Relaxed structures from a DFT study of the 180° domain wall on (21-30) in wurtzite Al0.750Ga0.250N

They can include metastable forms and reference structures, such as a clean host or a free molecule. Learned potentials proposed many of the starting structures, and made any amorphous part.

The alloy with the wall at one place (81 Al, 27 Ga and 108 N atoms), relaxed in r2SCAN+rVV10:
216
Lattice="10.0617 0 0 0 8.2561 0 0.0207 2.9473 27.658" pbc="T T T"
N 2.684 0.235 0.374
N 7.758 0.217 0.414
Al 9.661 0.241 0.382
Al 4.596 0.255 0.362
N 0.203 1.953 0.726
Al 2.112 1.973 0.733
N 5.14 2.001 0.699
Ga 7.13 1.982 0.727
N 7.654 5.547 1.412
N 2.694 5.564 1.412
Al 4.621 5.56 1.403
Ga 9.649 5.567 1.438
Al 2.088 7.311 1.706
N 5.226 7.314 1.663
Al 7.11 7.308 1.715
N 0.205 7.355 1.736
N 2.7 2.603 2.41
Al 4.593 2.61 2.385
N 7.694 2.625 2.448
Ga 9.635 2.599 2.417
Al 2.116 4.372 2.741
N 5.197 4.368 2.738
N 0.229 4.378 2.795
Al 7.094 4.376 2.752
N 2.641 7.906 3.416
Ga 4.587 7.916 3.406
N 7.741 7.94 3.391
Al 9.643 7.908 3.433
N 0.213 1.383 3.78
Al 2.101 1.423 3.767
Al 7.109 1.421 3.774
N 5.213 1.464 3.756
Al 4.592 4.94 4.439
N 7.749 4.91 4.442
N 2.695 4.96 4.45
Al 9.644 4.959 4.468
N 0.162 6.727 4.794
Al 2.071 6.721 4.771
N 5.197 6.682 4.761
Ga 7.138 6.725 4.787
N 2.7 2.012 5.46
Al 4.607 2.024 5.454
N 7.679 2.008 5.473
Ga 9.63 2.013 5.486
N 0.206 3.819 5.831
Al 2.105 3.777 5.802
N 5.208 3.785 5.798
Al 7.113 3.777 5.811
N 2.65 7.342 6.454
Ga 4.599 7.311 6.488
N 7.74 7.331 6.534
Al 9.637 7.314 6.5
Al 2.079 0.842 6.811
Al 7.13 0.833 6.839
N 5.242 0.854 6.781
N 0.188 0.803 6.873
N 2.719 4.325 7.501
Al 4.618 4.368 7.498
N 7.728 4.366 7.501
Al 9.627 4.366 7.517
N 0.124 6.131 7.866
Ga 2.076 6.125 7.851
N 5.23 6.109 7.878
Al 7.134 6.13 7.861
N 2.661 1.444 8.493
Ga 4.61 1.425 8.52
N 7.728 1.426 8.533
Al 9.627 1.421 8.539
N 5.253 3.221 8.842
N 0.169 3.188 8.869
Al 2.072 3.192 8.863
Al 7.144 3.194 8.87
N 2.731 6.698 9.585
Al 4.628 6.716 9.559
N 7.723 6.72 9.56
Al 9.616 6.719 9.564
N 0.112 8.489 9.899
Ga 2.065 8.494 9.884
N 5.25 8.459 9.875
Al 7.145 8.494 9.89
N 2.639 3.774 10.568
Ga 4.602 3.794 10.574
N 7.739 3.787 10.567
Al 9.642 3.783 10.57
Al 2.081 5.541 10.919
Al 7.132 5.548 10.917
N 0.179 5.551 10.916
N 5.237 5.593 10.938
N 2.678 9.128 11.599
Ga 4.621 9.078 11.6
N 7.719 9.086 11.596
Al 9.617 9.088 11.597
N 0.161 2.595 11.926
Al 2.059 2.607 11.931
N 5.268 2.606 11.942
Al 7.153 2.604 11.923
N 2.72 6.094 12.611
Al 4.617 6.137 12.634
N 7.736 6.139 12.611
Al 9.626 6.128 12.616
N 0.132 7.895 12.946
Ga 2.076 7.893 12.963
N 5.237 7.876 13
Al 7.128 7.898 12.953
N 2.645 3.187 13.63
N 7.76 3.223 13.608
Al 9.646 3.199 13.633
Ga 4.592 3.201 13.662
Al 2.086 4.939 13.941
N 0.167 4.952 13.944
Al 7.144 4.959 13.944
N 5.226 4.985 13.968
N 2.724 8.542 14.646
N 7.736 8.477 14.623
Al 9.64 8.518 14.625
Al 4.633 8.514 14.654
N 0.19 1.989 14.936
Al 2.104 1.997 14.978
N 5.176 1.988 15.031
Ga 7.152 2.001 14.974
N 2.178 5.501 15.735
N 7.246 5.547 15.735
Al 0.264 5.559 15.731
Al 5.33 5.56 15.753
N 9.741 7.29 16.042
Ga 2.794 7.268 16.098
N 4.778 7.297 16.084
Al 7.819 7.283 16.075
Ga 0.255 2.616 16.776
N 2.251 2.597 16.761
Al 5.301 2.616 16.794
N 7.223 2.632 16.813
Al 2.815 4.354 17.07
N 4.702 4.376 17.073
Al 7.829 4.374 17.07
N 9.717 4.414 17.088
N 7.213 7.941 17.725
Ga 0.295 7.907 17.756
N 2.235 7.923 17.816
Al 5.321 7.915 17.762
Al 2.821 9.685 18.108
N 4.712 9.671 18.114
Al 7.812 9.679 18.106
N 9.701 9.684 18.149
N 7.185 4.945 18.747
Al 0.315 4.949 18.779
N 2.215 4.959 18.774
Al 5.296 4.961 18.778
Al 2.826 6.717 19.137
N 4.728 6.731 19.128
Ga 7.817 6.731 19.129
N 9.759 6.679 19.122
N 7.198 10.221 19.804
Al 0.302 10.266 19.814
N 2.201 10.259 19.809
Al 5.307 10.26 19.81
Al 2.788 3.776 20.143
N 4.688 3.764 20.105
Ga 7.848 3.767 20.132
N 9.812 3.779 20.143
Ga 0.304 7.315 20.837
N 2.257 7.319 20.83
Al 5.306 7.325 20.833
N 7.207 7.327 20.875
N 9.708 9.112 21.143
Al 2.824 9.089 21.163
N 4.719 9.093 21.171
Al 7.811 9.088 21.172
Ga 5.315 4.369 21.847
Al 0.296 4.371 21.855
N 2.204 4.371 21.851
N 7.263 4.381 21.871
Al 2.804 6.137 22.192
Al 7.836 6.139 22.193
N 9.733 6.114 22.22
N 4.693 6.176 22.2
N 7.209 9.71 22.85
Ga 0.304 9.68 22.876
N 2.257 9.673 22.866
Al 5.304 9.672 22.877
Al 2.806 3.189 23.205
N 4.696 3.166 23.241
Al 7.836 3.194 23.207
N 9.733 3.225 23.219
Al 0.289 6.715 23.893
N 2.183 6.749 23.864
Al 5.32 6.73 23.889
N 7.211 6.685 23.878
Al 2.815 8.49 24.231
N 4.717 8.488 24.237
Ga 7.832 8.486 24.229
N 9.781 8.467 24.27
N 2.18 3.74 24.901
Al 0.292 3.772 24.917
Al 5.318 3.77 24.918
N 7.209 3.8 24.881
N 4.763 5.54 25.245
Al 7.826 5.543 25.246
N 9.723 5.521 25.215
Ga 2.821 5.54 25.254
Al 0.319 9.093 25.948
N 2.211 9.072 25.939
Al 5.297 9.091 25.944
N 7.176 9.059 25.966
Al 2.789 10.835 26.243
N 4.713 10.847 26.239
Ga 7.82 10.837 26.23
N 9.818 10.843 26.256
Ga 0.268 6.164 26.926
Al 5.309 6.171 26.928
N 7.224 6.176 26.902
N 2.251 6.162 26.982
Al 2.814 7.899 27.284
N 4.722 7.902 27.276
Al 7.808 7.895 27.285
N 9.715 7.936 27.25
